Relaxed structures from a DFT study of As on Si's site at the Si core of the basal 30° Shockley partial in SiC (P63mc)

They can include metastable forms and reference structures, such as a clean host or a free molecule. Learned potentials proposed many of the starting structures, and made any amorphous part.

The defect in the perfect supercell (AsC448Si447), relaxed in r2SCAN:
896
Lattice="18.6574 -20.1532 -1.5388 18.6574 20.1532 1.5388 0 0 12.3107" pbc="T T T"
Si 17.765 -17.628 0
C 17.768 -15.738 -0.002
Si 15.99 -15.113 -0.001
Si 21.323 -15.112 -0.002
C 15.992 -13.227 0
C 21.323 -13.226 0
Si 14.215 -12.595 0
Si 19.546 -12.594 0
Si 24.877 -12.595 0
C 14.216 -10.701 0.001
C 19.547 -10.701 0.001
C 24.877 -10.701 0.001
Si 10.662 -10.078 0.001
Si 15.993 -10.077 0.001
Si 21.324 -10.076 0.001
Si 26.654 -10.077 0.001
C 10.662 -8.189 0
C 15.992 -8.189 0
C 21.323 -8.189 0
C 26.653 -8.189 0.001
Si 7.11 -7.56 -0.001
Si 12.439 -7.558 -0.001
Si 17.769 -7.558 0
Si 23.1 -7.558 0
Si 28.429 -7.558 0
C 7.108 -5.664 -0.003
C 12.438 -5.663 -0.002
C 17.768 -5.663 -0.001
C 23.099 -5.663 -0.001
C 28.429 -5.664 -0.001
Si 5.335 -5.043 -0.006
Si 10.662 -5.04 -0.002
Si 15.992 -5.039 -0.001
Si 21.322 -5.039 -0.001
Si 26.652 -5.04 0
Si 31.979 -5.041 -0.001
C 5.336 -3.153 -0.001
C 10.663 -3.151 -0.001
C 15.992 -3.151 -0.001
C 21.323 -3.151 0
C 26.653 -3.151 0.001
C 31.983 -3.151 0.001
Si 3.576 -2.513 -0.023
Si 8.888 -2.52 -0.001
Si 14.216 -2.52 -0.001
Si 19.546 -2.52 0
Si 24.876 -2.52 0.001
Si 30.203 -2.52 0.001
C 3.557 -0.624 0.002
C 8.887 -0.625 0.001
C 14.216 -0.625 0.001
C 19.547 -0.625 0.001
C 24.877 -0.625 0.002
C 30.208 -0.625 0.003
C 35.538 -0.624 0.004
Si 5.341 0.003 0
Si 10.665 -0.001 0.001
Si 15.993 -0.002 0.001
Si 21.323 -0.002 0.001
Si 26.653 -0.001 0.002
Si 31.982 0.001 0.002
C 18.658 -18.261 1.539
Si 20.436 -17.629 1.541
C 15.102 -15.739 1.538
C 20.433 -15.739 1.537
Si 18.656 -15.112 1.538
C 13.326 -13.227 1.539
C 18.657 -13.226 1.539
C 23.988 -13.227 1.539
Si 16.88 -12.594 1.539
Si 22.212 -12.594 1.539
C 11.551 -10.702 1.54
C 16.881 -10.701 1.54
C 22.212 -10.701 1.54
Si 13.327 -10.077 1.54
Si 18.658 -10.076 1.54
Si 23.989 -10.077 1.54
C 7.997 -8.19 1.538
C 13.327 -8.189 1.539
C 18.658 -8.189 1.539
C 23.988 -8.189 1.539
C 29.319 -8.189 1.54
Si 9.775 -7.559 1.538
Si 15.104 -7.558 1.539
Si 20.434 -7.558 1.539
Si 25.765 -7.558 1.539
C 9.773 -5.664 1.537
C 15.103 -5.663 1.537
C 20.434 -5.663 1.538
C 25.764 -5.663 1.538
C 31.094 -5.664 1.537
Si 7.998 -5.04 1.536
Si 13.327 -5.04 1.537
Si 18.657 -5.039 1.538
Si 23.987 -5.039 1.538
Si 29.316 -5.04 1.538
C 7.998 -3.151 1.537
C 13.327 -3.151 1.538
C 18.657 -3.151 1.539
C 23.988 -3.151 1.539
C 29.318 -3.151 1.54
Si 6.227 -2.518 1.538
Si 11.552 -2.52 1.538
Si 16.881 -2.52 1.539
Si 22.211 -2.52 1.539
Si 27.54 -2.52 1.54
Si 32.863 -2.518 1.54
C 0.891 -0.585 1.543
C 6.222 -0.625 1.541
C 11.551 -0.625 1.54
C 16.881 -0.625 1.54
C 22.212 -0.625 1.54
C 27.542 -0.625 1.541
C 32.873 -0.625 1.542
Si 2.695 0.017 1.541
Si 8.002 0.001 1.54
Si 13.329 -0.001 1.539
Si 18.658 -0.002 1.54
Si 23.988 -0.001 1.54
Si 29.317 0 1.541
Si 34.644 0.006 1.542
C 2.666 1.892 1.539
C 7.997 1.888 1.538
C 13.328 1.887 1.539
C 18.658 1.887 1.539
C 23.988 1.887 1.54
C 29.318 1.888 1.54
C 34.649 1.889 1.54
Si 4.448 2.524 1.538
Si 9.775 2.519 1.538
Si 15.104 2.518 1.538
Si 20.434 2.517 1.539
Si 25.764 2.518 1.54
Si 31.093 2.52 1.54
C 4.441 4.415 1.537
C 9.772 4.413 1.537
C 15.103 4.413 1.538
C 20.434 4.412 1.538
C 25.764 4.413 1.538
C 31.095 4.414 1.538
Si 7.997 5.038 1.537
Si 13.326 5.036 1.538
Si 18.657 5.035 1.538
Si 23.987 5.036 1.538
Si 29.317 5.037 1.538
C 7.996 6.926 1.539
C 13.327 6.925 1.539
C 18.657 6.925 1.539
C 23.988 6.925 1.539
C 29.319 6.926 1.539
Si 11.55 7.556 1.539
Si 16.88 7.554 1.539
Si 22.212 7.554 1.539
Si 27.542 7.556 1.539
C 11.551 9.451 1.54
C 16.881 9.45 1.54
C 22.212 9.45 1.54
C 27.543 9.451 1.54
Si 13.327 10.074 1.54
Si 18.658 10.07 1.54
Si 23.99 10.072 1.539
C 13.326 11.963 1.54
C 18.657 11.962 1.538
C 23.989 11.963 1.538
Si 15.101 12.592 1.538
Si 20.436 12.584 1.536
C 15.102 14.489 1.536
C 20.433 14.487 1.534
Si 18.653 15.078 1.531
C 18.638 16.985 1.506
Si 16.85 17.64 1.535
Si 18.645 -20.136 1.566
Si 17.766 -17.629 3.082
C 17.768 -15.738 3.076
Si 15.99 -15.113 3.077
Si 21.323 -15.113 3.077
C 15.992 -13.227 3.078
C 21.323 -13.226 3.077
Si 14.215 -12.595 3.078
Si 19.546 -12.594 3.078
Si 24.877 -12.595 3.078
C 14.216 -10.701 3.079
C 19.547 -10.701 3.079
C 24.877 -10.701 3.079
Si 10.662 -10.078 3.078
Si 15.993 -10.077 3.079
Si 21.324 -10.077 3.079
Si 26.654 -10.077 3.079
C 10.662 -8.189 3.077
C 15.992 -8.189 3.078
C 21.323 -8.189 3.078
C 26.653 -8.189 3.078
Si 7.11 -7.56 3.077
Si 12.439 -7.558 3.077
Si 17.769 -7.558 3.078
Si 23.1 -7.558 3.078
Si 28.429 -7.558 3.078
C 7.108 -5.664 3.075
C 12.438 -5.663 3.076
C 17.768 -5.663 3.077
C 23.099 -5.663 3.077
C 28.429 -5.664 3.077
Si 5.335 -5.044 3.077
Si 10.662 -5.04 3.076
Si 15.992 -5.039 3.076
Si 21.322 -5.039 3.077
Si 26.652 -5.04 3.077
Si 31.979 -5.041 3.077
C 5.335 -3.153 3.076
C 10.662 -3.151 3.076
C 15.992 -3.151 3.077
C 21.323 -3.151 3.078
C 26.653 -3.151 3.079
C 31.982 -3.151 3.079
Si 3.576 -2.513 3.099
Si 8.888 -2.52 3.077
Si 14.216 -2.52 3.077
Si 19.546 -2.52 3.078
Si 24.876 -2.52 3.078
Si 30.203 -2.52 3.079
C 3.557 -0.624 3.082
C 8.887 -0.625 3.079
C 14.216 -0.625 3.078
C 19.547 -0.625 3.079
C 24.877 -0.625 3.079
C 30.208 -0.625 3.08
C 35.538 -0.624 3.082
Si 5.341 0.003 3.081
Si 10.665 -0.001 3.079
Si 15.993 -0.002 3.078
Si 21.323 -0.002 3.079
Si 26.653 -0.001 3.08
Si 31.982 0.001 3.081
C 5.332 1.889 3.078
C 10.662 1.887 3.077
C 15.993 1.887 3.078
C 21.323 1.887 3.078
C 26.653 1.887 3.079
C 31.984 1.888 3.079
Si 7.111 2.521 3.077
Si 12.44 2.518 3.077
Si 17.769 2.517 3.078
Si 23.1 2.517 3.078
Si 28.429 2.519 3.079
Si 33.758 2.522 3.079
C 7.107 4.414 3.076
C 12.438 4.413 3.076
C 17.768 4.413 3.076
C 23.099 4.413 3.077
C 28.43 4.413 3.077
Si 5.332 5.04 3.076
Si 10.662 5.037 3.076
Si 15.992 5.036 3.077
Si 21.322 5.035 3.077
Si 26.652 5.037 3.077
Si 31.982 5.039 3.077
C 10.662 6.926 3.078
C 15.992 6.925 3.078
C 21.323 6.925 3.078
C 26.654 6.925 3.078
Si 8.885 7.557 3.078
Si 14.215 7.555 3.078
Si 19.546 7.554 3.078
Si 24.877 7.555 3.078
Si 30.207 7.557 3.078
C 8.885 9.451 3.079
C 14.216 9.451 3.079
C 19.547 9.45 3.079
C 24.878 9.451 3.079
Si 10.662 10.075 3.079
Si 15.992 10.071 3.079
Si 21.325 10.07 3.079
Si 26.655 10.074 3.078
C 15.991 11.963 3.078
C 21.324 11.963 3.077
Si 12.437 12.594 3.078
Si 17.766 12.584 3.077
Si 23.104 12.587 3.077
C 17.766 14.486 3.075
C 23.103 14.487 3.074
Si 15.985 15.109 3.076
Si 21.329 15.079 3.074
C 15.99 17.002 3.079
C 21.363 16.986 3.076
As 19.547 17.631 3.079
Si 18.656 -20.149 4.625
C 18.658 -18.264 4.617
Si 20.435 -17.631 4.618
C 15.102 -15.739 4.615
C 20.433 -15.739 4.614
Si 18.657 -15.113 4.615
C 13.327 -13.227 4.617
C 18.657 -13.226 4.616
C 23.988 -13.227 4.616
Si 16.88 -12.595 4.617
Si 22.212 -12.595 4.617
C 11.551 -10.702 4.617
C 16.881 -10.701 4.618
C 22.212 -10.701 4.618
Si 13.327 -10.077 4.617
Si 18.658 -10.076 4.617
Si 23.989 -10.077 4.618
C 7.997 -8.19 4.616
C 13.327 -8.189 4.616
C 18.658 -8.189 4.617
C 23.988 -8.189 4.617
C 29.319 -8.189 4.617
Si 9.774 -7.559 4.616
Si 15.104 -7.558 4.616
Si 20.434 -7.558 4.617
Si 25.765 -7.558 4.617
C 9.773 -5.664 4.614
C 15.103 -5.663 4.615
C 20.434 -5.663 4.616
C 25.764 -5.663 4.616
C 31.094 -5.664 4.615
Si 7.998 -5.04 4.615
Si 13.327 -5.04 4.615
Si 18.657 -5.039 4.616
Si 23.987 -5.039 4.616
Si 29.316 -5.04 4.616
C 7.998 -3.151 4.615
C 13.327 -3.151 4.616
C 18.657 -3.151 4.616
C 23.988 -3.151 4.617
C 29.318 -3.151 4.618
Si 6.226 -2.519 4.619
Si 11.552 -2.52 4.616
Si 16.881 -2.52 4.616
Si 22.211 -2.52 4.617
Si 27.54 -2.52 4.618
Si 32.865 -2.519 4.62
C 0.891 -0.624 4.621
C 6.222 -0.625 4.619
C 11.551 -0.625 4.617
C 16.881 -0.625 4.617
C 22.212 -0.625 4.618
C 27.542 -0.625 4.619
C 32.873 -0.625 4.62
Si 2.67 0.006 4.623
Si 8.001 0 4.618
Si 13.329 -0.001 4.617
Si 18.658 -0.002 4.617
Si 23.988 -0.001 4.618
Si 29.318 -0.001 4.619
Si 34.644 0.003 4.625
C 2.666 1.889 4.617
C 7.997 1.888 4.616
C 13.328 1.887 4.616
C 18.658 1.887 4.617
C 23.988 1.887 4.617
C 29.318 1.888 4.618
C 34.649 1.889 4.618
Si 4.445 2.522 4.617
Si 9.775 2.519 4.616
Si 15.104 2.518 4.616
Si 20.434 2.517 4.617
Si 25.764 2.518 4.617
Si 31.093 2.52 4.618
C 4.442 4.414 4.614
C 9.773 4.413 4.615
C 15.103 4.413 4.615
C 20.434 4.412 4.615
C 25.764 4.413 4.616
C 31.095 4.414 4.616
Si 7.997 5.038 4.615
Si 13.326 5.036 4.615
Si 18.657 5.035 4.616
Si 23.987 5.036 4.616
Si 29.317 5.037 4.616
C 7.996 6.926 4.616
C 13.327 6.925 4.617
C 18.657 6.925 4.616
C 23.988 6.925 4.617
C 29.319 6.926 4.617
Si 11.55 7.556 4.617
Si 16.88 7.554 4.617
Si 22.212 7.554 4.617
Si 27.542 7.556 4.617
C 11.551 9.451 4.618
C 16.881 9.45 4.618
C 22.213 9.45 4.618
C 27.543 9.451 4.617
Si 13.327 10.074 4.618
Si 18.658 10.07 4.618
Si 23.99 10.072 4.618
C 13.326 11.963 4.617
C 18.657 11.962 4.617
C 23.989 11.963 4.617
Si 15.101 12.592 4.617
Si 20.435 12.585 4.617
C 15.102 14.489 4.614
C 20.433 14.487 4.614
Si 18.652 15.079 4.619
Si 16.849 17.64 4.624
C 18.636 16.986 4.651
Si 17.767 -17.631 6.156
C 17.768 -15.739 6.154
Si 15.99 -15.114 6.154
Si 21.323 -15.113 6.154
C 15.992 -13.227 6.155
C 21.323 -13.226 6.155
Si 14.215 -12.595 6.156
Si 19.546 -12.594 6.155
Si 24.877 -12.595 6.155
C 14.216 -10.701 6.156
C 19.547 -10.701 6.156
C 24.877 -10.701 6.157
Si 10.662 -10.078 6.156
Si 15.993 -10.077 6.156
Si 21.324 -10.077 6.156
Si 26.654 -10.078 6.157
C 10.662 -8.189 6.155
C 15.992 -8.189 6.155
C 21.323 -8.189 6.156
C 26.653 -8.189 6.156
Si 7.109 -7.56 6.155
Si 12.439 -7.558 6.155
Si 17.769 -7.558 6.155
Si 23.1 -7.558 6.156
Si 28.429 -7.558 6.156
C 7.107 -5.664 6.152
C 12.438 -5.663 6.154
C 17.768 -5.663 6.154
C 23.099 -5.663 6.155
C 28.429 -5.664 6.154
Si 5.333 -5.041 6.154
Si 10.662 -5.04 6.154
Si 15.992 -5.039 6.154
Si 21.322 -5.039 6.155
Si 26.652 -5.04 6.155
Si 31.98 -5.041 6.155
C 5.332 -3.151 6.154
C 10.662 -3.151 6.154
C 15.992 -3.151 6.155
C 21.323 -3.151 6.155
C 26.653 -3.151 6.156
C 31.982 -3.151 6.157
Si 3.56 -2.518 6.16
Si 8.888 -2.52 6.155
Si 14.216 -2.52 6.155
Si 19.546 -2.52 6.155
Si 24.876 -2.52 6.156
Si 30.204 -2.52 6.157
C 3.556 -0.625 6.158
C 8.887 -0.625 6.157
C 14.216 -0.625 6.156
C 19.547 -0.625 6.156
C 24.877 -0.625 6.157
C 30.208 -0.625 6.158
C 35.539 -0.625 6.159
Si 5.336 0.001 6.158
Si 10.664 -0.001 6.156
Si 15.993 -0.002 6.156
Si 21.323 -0.002 6.156
Si 26.653 -0.001 6.157
Si 31.982 0.001 6.159
C 5.332 1.888 6.155
C 10.662 1.887 6.155
C 15.993 1.887 6.155
C 21.323 1.887 6.156
C 26.653 1.887 6.156
C 31.983 1.888 6.157
Si 7.11 2.52 6.155
Si 12.44 2.518 6.155
Si 17.769 2.517 6.155
Si 23.1 2.517 6.156
Si 28.429 2.519 6.156
Si 33.758 2.521 6.157
C 7.107 4.414 6.154
C 12.438 4.413 6.154
C 17.768 4.412 6.154
C 23.099 4.413 6.154
C 28.429 4.413 6.155
Si 5.331 5.039 6.154
Si 10.662 5.037 6.154
Si 15.992 5.036 6.154
Si 21.322 5.035 6.154
Si 26.652 5.037 6.155
Si 31.982 5.039 6.155
C 10.662 6.926 6.155
C 15.992 6.925 6.155
C 21.323 6.925 6.155
C 26.654 6.925 6.155
Si 8.885 7.557 6.155
Si 14.215 7.555 6.156
Si 19.546 7.554 6.156
Si 24.877 7.555 6.156
Si 30.207 7.557 6.156
C 8.885 9.451 6.157
C 14.216 9.451 6.157
C 19.547 9.45 6.157
C 24.878 9.451 6.157
Si 10.662 10.075 6.157
Si 15.992 10.072 6.157
Si 21.324 10.071 6.157
Si 26.655 10.074 6.156
C 15.991 11.963 6.156
C 21.324 11.963 6.156
Si 12.437 12.594 6.156
Si 17.767 12.587 6.158
Si 23.102 12.591 6.155
C 17.765 14.487 6.156
C 23.099 14.489 6.152
Si 15.985 15.11 6.155
Si 21.325 15.109 6.156
C 15.989 17 6.16
C 21.323 17.002 6.155
Si 19.556 17.641 6.184
Si 18.656 -20.149 7.692
C 18.658 -18.264 7.695
Si 20.435 -17.631 7.693
C 15.102 -15.739 7.693
C 20.433 -15.739 7.692
Si 18.657 -15.113 7.692
C 13.327 -13.227 7.694
C 18.657 -13.226 7.694
C 23.988 -13.227 7.694
Si 16.88 -12.595 7.694
Si 22.212 -12.595 7.694
C 11.551 -10.702 7.695
C 16.881 -10.701 7.695
C 22.212 -10.701 7.695
Si 13.327 -10.077 7.695
Si 18.658 -10.076 7.695
Si 23.989 -10.077 7.695
C 7.997 -8.19 7.694
C 13.327 -8.189 7.694
C 18.658 -8.189 7.694
C 23.988 -8.189 7.695
C 29.318 -8.189 7.695
Si 9.774 -7.559 7.693
Si 15.104 -7.558 7.694
Si 20.434 -7.558 7.694
Si 25.765 -7.558 7.695
C 9.773 -5.664 7.692
C 15.103 -5.663 7.693
C 20.434 -5.663 7.693
C 25.764 -5.663 7.694
C 31.094 -5.664 7.693
Si 7.997 -5.04 7.692
Si 13.327 -5.04 7.693
Si 18.657 -5.039 7.693
Si 23.987 -5.039 7.694
Si 29.316 -5.04 7.694
C 7.997 -3.151 7.693
C 13.328 -3.151 7.693
C 18.657 -3.151 7.694
C 23.988 -3.151 7.695
C 29.317 -3.151 7.695
Si 6.224 -2.519 7.693
Si 11.552 -2.52 7.693
Si 16.881 -2.52 7.694
Si 22.211 -2.52 7.695
Si 27.54 -2.52 7.695
Si 32.869 -2.519 7.696
C 0.891 -0.625 7.698
C 6.221 -0.625 7.696
C 11.551 -0.625 7.695
C 16.881 -0.625 7.695
C 22.212 -0.625 7.695
C 27.542 -0.625 7.696
C 32.873 -0.625 7.697
Si 2.668 0.003 7.697
Si 8 0 7.695
Si 13.329 -0.001 7.695
Si 18.658 -0.002 7.695
Si 23.988 -0.001 7.696
Si 29.317 -0.001 7.697
Si 34.647 0.002 7.697
C 2.666 1.889 7.694
C 7.997 1.888 7.694
C 13.328 1.887 7.694
C 18.658 1.887 7.694
C 23.988 1.887 7.695
C 29.318 1.888 7.696
C 34.649 1.888 7.695
Si 4.444 2.521 7.694
Si 9.775 2.519 7.694
Si 15.104 2.518 7.694
Si 20.434 2.517 7.694
Si 25.764 2.518 7.695
Si 31.093 2.52 7.695
C 4.442 4.414 7.692
C 9.773 4.413 7.692
C 15.103 4.413 7.693
C 20.434 4.412 7.693
C 25.764 4.413 7.694
C 31.095 4.414 7.693
Si 7.997 5.038 7.693
Si 13.326 5.036 7.693
Si 18.657 5.035 7.693
Si 23.987 5.036 7.694
Si 29.317 5.037 7.694
C 7.996 6.926 7.694
C 13.327 6.925 7.694
C 18.657 6.925 7.694
C 23.988 6.925 7.694
C 29.319 6.926 7.694
Si 11.55 7.556 7.694
Si 16.881 7.555 7.694
Si 22.212 7.555 7.694
Si 27.542 7.556 7.694
C 11.55 9.451 7.696
C 16.881 9.45 7.696
C 22.212 9.45 7.696
C 27.543 9.451 7.695
Si 13.327 10.074 7.696
Si 18.658 10.071 7.696
Si 23.99 10.073 7.695
C 13.326 11.963 7.695
C 18.658 11.962 7.695
C 23.989 11.963 7.694
Si 15.101 12.592 7.695
Si 20.435 12.591 7.694
C 15.101 14.489 7.693
C 20.433 14.489 7.691
Si 18.656 15.109 7.695
C 18.654 17 7.697
Si 16.876 17.635 7.699
Si 17.766 -17.628 9.23
C 17.768 -15.738 9.231
Si 15.99 -15.113 9.232
Si 21.323 -15.113 9.231
C 15.992 -13.226 9.233
C 21.323 -13.226 9.233
Si 14.215 -12.595 9.233
Si 19.546 -12.594 9.233
Si 24.877 -12.595 9.233
C 14.216 -10.701 9.234
C 19.547 -10.701 9.234
C 24.877 -10.701 9.234
Si 10.662 -10.078 9.234
Si 15.993 -10.077 9.234
Si 21.324 -10.077 9.234
Si 26.654 -10.078 9.234
C 10.662 -8.189 9.232
C 15.992 -8.189 9.233
C 21.323 -8.189 9.233
C 26.653 -8.189 9.234
Si 7.109 -7.56 9.232
Si 12.439 -7.558 9.232
Si 17.769 -7.558 9.233
Si 23.1 -7.558 9.233
Si 28.429 -7.558 9.233
C 7.107 -5.664 9.23
C 12.438 -5.663 9.231
C 17.768 -5.663 9.232
C 23.099 -5.663 9.232
C 28.429 -5.664 9.232
Si 5.333 -5.041 9.229
Si 10.662 -5.04 9.231
Si 15.992 -5.039 9.232
Si 21.322 -5.039 9.232
Si 26.652 -5.04 9.232
Si 31.98 -5.041 9.232
C 5.332 -3.151 9.231
C 10.663 -3.151 9.232
C 15.992 -3.151 9.232
C 21.323 -3.151 9.233
C 26.653 -3.151 9.234
C 31.983 -3.152 9.234
Si 3.56 -2.518 9.228
Si 8.888 -2.52 9.231
Si 14.216 -2.52 9.232
Si 19.546 -2.52 9.233
Si 24.875 -2.52 9.234
Si 30.204 -2.52 9.234
C 3.556 -0.625 9.236
C 8.887 -0.625 9.234
C 14.216 -0.625 9.234
C 19.547 -0.625 9.234
C 24.877 -0.625 9.235
C 30.208 -0.625 9.236
C 35.539 -0.625 9.236
Si 5.336 0.002 9.234
Si 10.665 -0.001 9.234
Si 15.993 -0.002 9.234
Si 21.323 -0.002 9.234
Si 26.653 -0.001 9.235
Si 31.982 0.001 9.235
C 5.332 1.888 9.233
C 10.662 1.887 9.233
C 15.993 1.887 9.233
C 21.323 1.887 9.233
C 26.653 1.887 9.234
C 31.984 1.888 9.234
Si 7.11 2.52 9.232
Si 12.44 2.518 9.232
Si 17.769 2.517 9.233
Si 23.1 2.517 9.233
Si 28.429 2.519 9.234
Si 33.758 2.521 9.233
C 7.107 4.414 9.231
C 12.438 4.413 9.232
C 17.768 4.412 9.232
C 23.099 4.413 9.232
C 28.429 4.413 9.232
Si 5.331 5.039 9.231
Si 10.662 5.037 9.232
Si 15.992 5.036 9.232
Si 21.322 5.035 9.232
Si 26.652 5.037 9.232
Si 31.982 5.039 9.232
C 10.662 6.926 9.233
C 15.992 6.925 9.233
C 21.323 6.925 9.233
C 26.653 6.925 9.233
Si 8.885 7.557 9.233
Si 14.215 7.555 9.233
Si 19.546 7.554 9.233
Si 24.877 7.555 9.233
Si 30.207 7.557 9.233
C 19.547 9.45 9.235
C 8.885 9.451 9.234
C 14.216 9.451 9.235
C 24.878 9.451 9.234
Si 10.662 10.075 9.234
Si 15.992 10.073 9.235
Si 21.324 10.072 9.234
Si 26.655 10.074 9.234
C 15.992 11.963 9.233
C 21.323 11.963 9.233
Si 12.437 12.594 9.233
Si 17.767 12.591 9.233
Si 23.101 12.593 9.232
C 17.767 14.488 9.23
C 23.099 14.489 9.23
Si 15.989 15.112 9.231
Si 21.324 15.111 9.23
C 15.99 17.002 9.234
C 21.323 17.002 9.232
Si 19.548 17.635 9.234
Si 18.645 -20.136 10.751
C 18.658 -18.261 10.773
Si 20.436 -17.628 10.769
C 15.102 -15.739 10.77
C 20.433 -15.739 10.77
Si 18.656 -15.112 10.77
C 13.326 -13.227 10.772
C 18.657 -13.226 10.772
C 23.988 -13.227 10.772
Si 16.88 -12.594 10.772
Si 22.212 -12.594 10.772
C 11.551 -10.702 10.773
C 16.881 -10.701 10.773
C 22.212 -10.701 10.773
Si 13.327 -10.077 10.773
Si 18.658 -10.076 10.773
Si 23.989 -10.077 10.773
C 7.997 -8.19 10.771
C 13.327 -8.189 10.772
C 18.658 -8.189 10.772
C 23.988 -8.189 10.772
C 29.319 -8.189 10.773
Si 9.774 -7.559 10.771
Si 15.104 -7.558 10.772
Si 20.434 -7.558 10.772
Si 25.765 -7.558 10.772
C 9.773 -5.664 10.769
C 15.103 -5.663 10.771
C 20.434 -5.663 10.771
C 25.764 -5.663 10.771
C 31.094 -5.664 10.77
Si 7.998 -5.04 10.768
Si 13.327 -5.04 10.77
Si 18.657 -5.039 10.771
Si 23.987 -5.039 10.771
Si 29.316 -5.04 10.771
C 7.998 -3.151 10.77
C 13.327 -3.151 10.771
C 18.657 -3.151 10.772
C 23.988 -3.151 10.772
C 29.318 -3.151 10.773
Si 6.227 -2.519 10.767
Si 11.552 -2.52 10.771
Si 16.881 -2.52 10.772
Si 22.211 -2.52 10.772
Si 27.54 -2.52 10.773
Si 32.865 -2.519 10.772
C 0.891 -0.624 10.774
C 6.222 -0.625 10.773
C 11.551 -0.625 10.773
C 16.881 -0.625 10.773
C 22.212 -0.625 10.773
C 27.542 -0.625 10.774
C 32.873 -0.625 10.775
Si 2.67 0.006 10.77
Si 8.001 0 10.773
Si 13.329 -0.001 10.772
Si 18.658 -0.002 10.773
Si 23.988 -0.001 10.773
Si 29.318 -0.001 10.774
Si 34.645 0.003 10.77
C 2.666 1.89 10.772
C 7.997 1.888 10.771
C 13.328 1.887 10.771
C 18.658 1.887 10.772
C 23.988 1.887 10.773
C 29.318 1.888 10.773
C 34.649 1.889 10.773
Si 4.445 2.522 10.77
Si 9.775 2.519 10.771
Si 15.104 2.518 10.771
Si 20.434 2.517 10.772
Si 25.764 2.518 10.773
Si 31.093 2.52 10.773
C 4.442 4.414 10.77
C 9.773 4.413 10.77
C 15.103 4.413 10.771
C 20.434 4.412 10.771
C 25.764 4.413 10.771
C 31.095 4.414 10.771
Si 7.997 5.038 10.77
Si 13.326 5.036 10.771
Si 18.657 5.035 10.771
Si 23.987 5.036 10.771
Si 29.317 5.037 10.771
C 7.996 6.926 10.772
C 13.327 6.925 10.772
C 18.657 6.925 10.772
C 23.988 6.925 10.772
C 29.319 6.926 10.772
Si 11.55 7.556 10.772
Si 16.881 7.555 10.772
Si 22.212 7.555 10.772
Si 27.542 7.556 10.772
C 11.55 9.451 10.773
C 16.881 9.45 10.773
C 22.212 9.45 10.773
C 27.543 9.451 10.773
Si 13.327 10.074 10.773
Si 18.658 10.071 10.773
Si 23.99 10.073 10.773
C 13.326 11.963 10.773
C 18.658 11.962 10.771
C 23.989 11.963 10.771
Si 15.101 12.592 10.771
Si 20.435 12.591 10.77
C 15.101 14.489 10.769
C 20.433 14.489 10.768
Si 18.657 15.109 10.766
C 18.654 17 10.77
Si 16.877 17.635 10.77
C 5.332 1.889 12.31
C 10.662 1.887 12.31
C 15.993 1.887 12.311
C 21.323 1.887 12.311
C 26.653 1.887 12.312
C 31.984 1.888 12.312
Si 7.111 2.521 12.31
Si 12.44 2.518 12.31
Si 17.769 2.517 12.311
Si 23.1 2.517 12.311
Si 28.429 2.519 12.312
Si 33.758 2.522 12.311
C 7.107 4.414 12.309
C 12.438 4.413 12.309
C 17.768 4.412 12.31
C 23.099 4.413 12.31
C 28.429 4.413 12.31
Si 5.332 5.04 12.308
Si 10.662 5.037 12.309
Si 15.992 5.036 12.31
Si 21.322 5.035 12.31
Si 26.652 5.037 12.31
Si 31.982 5.039 12.31
C 10.662 6.926 12.311
C 15.992 6.925 12.311
C 21.323 6.925 12.31
C 26.653 6.925 12.311
Si 8.885 7.557 12.311
Si 14.215 7.555 12.311
Si 19.546 7.554 12.311
Si 24.877 7.555 12.311
Si 30.207 7.557 12.311
C 8.885 9.451 12.312
C 14.216 9.451 12.312
C 19.547 9.45 12.312
C 24.878 9.451 12.312
Si 10.662 10.075 12.312
Si 15.992 10.072 12.312
Si 21.324 10.071 12.311
Si 26.655 10.074 12.311
C 15.991 11.963 12.311
C 21.324 11.963 12.309
Si 12.437 12.594 12.311
Si 17.767 12.587 12.308
Si 23.102 12.591 12.309
C 17.765 14.487 12.304
C 23.099 14.489 12.307
Si 15.986 15.109 12.307
Si 21.325 15.109 12.304
C 15.99 17 12.308
C 21.324 17.002 12.309
Si 19.557 17.64 12.284
